Relaxed structures from a DFT study of a C dangling bond (backed by three C, a C on a Si site of the top layer) near the interface of SiO2 on the polar faces of 4H-SiC (model 4)

They can include metastable forms and reference structures, such as a clean host or a free molecule. Learned potentials proposed many of the starting structures, and made any amorphous part.

A reaction's end (C92ClH7O62Si118), relaxed in HSE06:
280
Lattice="11.0972 0 0 -0.4268 11.089 0 -0.2095 -0.4619 25.8273" pbc="T T T"
C 10.215 9.208 0.565
C 1.646 0.388 0.73
C 9.738 1.119 0.733
C 6.711 1.915 0.701
C 0.764 3.326 0.726
C 8.886 4.118 0.666
C 7.176 9.959 0.685
C 3.77 2.57 0.846
C 5.923 4.711 0.821
C 2.946 5.53 0.794
C -0.041 6.278 0.777
C 8.046 7.028 0.81
C 5.07 7.733 0.843
C 2.186 8.56 0.773
C 4.181 10.661 0.762
Si 6.318 0.148 1.268
Si 8.451 2.369 1.311
Si 1.682 6.787 1.32
Si 9.77 7.517 1.324
Si 0.805 9.741 1.324
Si 8.919 10.454 1.266
Si 3.35 0.837 1.392
Si 0.351 1.604 1.358
Si 2.48 3.813 1.371
Si 10.596 4.566 1.356
Si 7.627 5.301 1.391
Si 4.646 6.001 1.377
Si 6.771 8.236 1.397
Si 5.446 3.053 1.532
Si 3.842 8.967 1.532
C 6.351 0.125 3.204
C 0.363 1.595 3.244
C 8.47 2.346 3.221
C 10.603 4.554 3.247
C 1.663 6.788 3.231
C 9.765 7.521 3.229
C 0.795 9.721 3.225
C 8.912 10.457 3.189
C 3.355 0.842 3.278
C 2.49 3.809 3.267
C 7.625 5.29 3.277
C 4.657 6.013 3.275
C 6.776 8.254 3.277
C 5.478 3.056 3.363
C 3.81 8.982 3.362
Si 9.749 1.1 3.845
Si 1.641 0.358 3.872
Si 6.781 1.829 3.892
Si 3.759 2.57 3.918
Si 0.782 3.321 3.876
Si 8.904 4.058 3.881
Si 5.925 4.795 3.92
Si 2.932 5.539 3.871
Si -0.052 6.288 3.854
Si 8.062 7.022 3.88
Si 5.086 7.738 3.922
Si 2.075 8.495 3.891
Si 10.183 9.236 3.856
Si 7.203 9.983 3.854
Si 4.23 10.723 3.901
C 9.749 1.1 5.744
C -0.059 6.28 5.745
C 10.181 9.239 5.746
C 1.643 0.361 5.758
C 6.779 1.833 5.778
C 3.774 2.573 5.789
C 0.784 3.317 5.758
C 8.904 4.051 5.766
C 5.925 4.795 5.791
C 2.929 5.539 5.755
C 8.054 7.016 5.766
C 5.074 7.75 5.792
C 2.07 8.498 5.769
C 7.199 9.982 5.75
C 4.223 10.72 5.78
Si 8.053 0.606 6.405
Si 5.069 1.348 6.414
Si 2.063 2.091 6.394
Si 10.18 2.819 6.397
Si 7.204 3.559 6.411
Si 4.208 4.304 6.391
Si 1.218 5.043 6.375
Si 9.332 5.779 6.386
Si 6.347 6.519 6.41
Si 3.356 7.262 6.393
Si 0.36 8.005 6.385
Si 8.474 8.747 6.384
Si 5.499 9.483 6.407
Si 2.506 10.225 6.392
Si 10.604 10.963 6.382
C -0.066 -0.118 8.272
C 8.048 0.607 8.301
C 5.069 1.343 8.306
C 2.067 2.1 8.277
C 10.18 2.818 8.3
C 7.203 3.559 8.306
C 4.212 4.298 8.268
C 1.218 5.042 8.258
C 9.324 5.777 8.275
C 6.332 6.518 8.291
C 3.354 7.259 8.277
C 0.358 8.006 8.275
C 8.467 8.746 8.276
C 5.495 9.483 8.304
C 2.506 10.226 8.28
Si 1.648 0.377 8.884
Si 9.747 1.093 8.935
Si 6.774 1.838 8.939
Si 3.781 2.579 8.89
Si 0.788 3.331 8.912
Si 8.912 4.056 8.93
Si 5.912 4.788 8.907
Si 2.929 5.523 8.876
Si -0.062 6.267 8.879
Si 8.037 7.013 8.886
Si 5.056 7.758 8.915
Si 2.076 8.495 8.886
Si 10.173 9.249 8.887
Si 7.202 9.977 8.934
Si 4.21 10.706 8.934
C 2.932 5.506 10.743
C -0.058 6.266 10.748
C 1.651 0.389 10.75
C 9.737 1.089 10.839
C 6.772 1.84 10.835
C 3.783 2.571 10.759
C 0.785 3.338 10.809
C 8.916 4.061 10.831
C 5.903 4.782 10.789
C 8.029 7.012 10.753
C 5.05 7.76 10.807
C 2.074 8.49 10.759
C 10.176 9.255 10.762
C 7.2 9.98 10.836
C 4.207 10.699 10.838
Si 1.66 6.743 11.342
Si 9.755 7.51 11.313
Si 0.802 9.75 11.342
Si 3.356 0.872 11.412
Si 0.356 1.603 11.4
Si 5.463 3.056 11.431
Si 2.516 3.782 11.408
Si 7.607 5.285 11.405
Si 4.618 6.023 11.389
Si 6.768 8.252 11.424
Si 6.344 0.118 11.481
Si 8.475 2.344 11.485
Si 10.619 4.582 11.486
Si 3.751 8.968 11.469
Si 8.906 10.442 11.512
C 9.749 7.508 13.125
C 1.697 6.684 13.181
C 0.844 9.8 13.179
C 3.391 1.027 13.325
C 0.333 1.608 13.253
C 5.293 3.007 13.349
C 2.635 3.649 13.321
C 7.567 5.273 13.283
C 4.597 6.029 13.258
C 6.775 8.247 13.313
C 6.339 0.123 13.386
C 8.453 2.361 13.405
C 3.723 8.966 13.427
C 10.648 4.611 13.479
C 8.913 10.407 13.528
C 3.771 2.553 13.747
Si 8.098 7.016 13.803
Si 1.645 0.417 13.853
Si 5.815 4.783 13.883
Si 2.934 5.459 13.879
Si -0.001 6.479 13.914
Si 5.082 7.711 13.915
Si 1.896 8.42 13.903
Si 10.347 9.102 13.919
Si 9.761 1.101 13.987
Si 6.724 1.863 14.021
Si 0.835 3.276 13.953
Si 8.865 4.118 14.012
Si 4.179 10.735 13.961
Si 7.131 9.939 14.065
C 0.38 8.012 15.124
O 8.443 6.99 15.411
O 1.428 0.421 15.49
Cl 3.781 2.489 15.541
O 5.697 4.939 15.506
O 2.811 5.473 15.509
O 5.367 7.527 15.529
O 10.009 1.185 15.62
O 6.95 1.956 15.646
O 0.779 3.019 15.59
O 8.625 4.373 15.635
O 4.218 10.558 15.591
O 6.764 9.886 15.696
Si 0.418 1.526 16.155
H 0.387 8.072 16.204
Si 8.47 5.767 16.477
Si 5.629 6.236 16.489
Si 5.43 10.208 16.607
Si 2.917 5.52 17.121
Si 6.735 1.864 17.244
O 7.061 6.058 17.282
O 9.797 5.772 17.388
O 6.144 0.405 17.529
O 1.46 6.118 17.535
O 4.325 6.294 17.451
O 0.539 1.453 17.74
O 5.655 2.973 17.684
O 4.896 9.198 17.78
O 3.23 4.165 17.954
O 8.043 1.927 18.216
Si -0.01 6.231 18.228
O -0.336 7.785 18.571
Si 4.512 3.488 18.696
Si 0.248 0.893 19.219
O 10.515 10.399 19.153
Si 4.583 9.633 19.323
O 3.923 -0.269 19.464
O 3.811 2.281 19.457
O 0.058 5.264 19.544
Si -0.011 8.966 19.624
O 10.131 1.788 19.821
Si 8.509 1.949 19.781
O 5.37 4.374 19.761
O 1.587 9.011 19.775
O 5.948 10.046 20.026
O 1.609 0.986 20.09
Si 3.225 0.992 20.178
O 2.264 6.477 20.242
O 4.036 8.378 20.199
O 7.909 3.365 20.348
Si 2.538 8.028 20.633
O 7.989 0.756 20.765
Si 1.09 5.469 20.754
Si 6.456 3.895 20.875
O 8.228 9.255 20.948
O 10.567 8.507 21.087
Si 7.066 10.349 21.107
O 1.798 4.165 21.406
O 5.83 2.598 21.602
O 3.655 1.112 21.749
O 8.595 6.751 21.756
Si 9.155 8.266 21.809
O 6.59 5.125 21.908
O 0.393 6.193 22.023
O 2.153 8.21 22.212
Si 4.584 2.182 22.516
O 6.549 10.069 22.622
Si 7.511 6.109 22.778
O 3.802 3.539 22.924
Si 2.443 4.372 22.896
Si 1.385 7.026 23.026
O 2.595 5.947 23.31
O 6.645 7.378 23.391
O 9.197 8.58 23.412
Si 6.248 8.942 23.75
O 5.202 1.573 23.894
O 8.251 5.187 23.928
O 4.643 9.028 23.977
O 0.973 1.418 24.134
O 7.659 2.56 24.075
O 10.129 3.27 24.116
O 1.499 3.893 24.089
O -0.004 10.052 24.094
O 2.974 -0.344 24.169
O 0.333 7.465 24.176
Si 10.381 8.678 24.524
Si 8.659 3.738 24.604
Si 1.476 0 24.703
Si 0.476 2.842 24.707
Si 6.273 2.287 24.878
Si 3.467 9.622 24.9
O 7.035 9.453 25.073
O 5.747 3.841 25.248
O 2.451 8.333 25.231
H 9.537 0.671 25.462
H 2.768 5.075 25.531
H -0.253 5.804 25.511
H 7.797 6.56 25.548
H 3.631 2.117 25.581
H 4.801 7.281 25.579
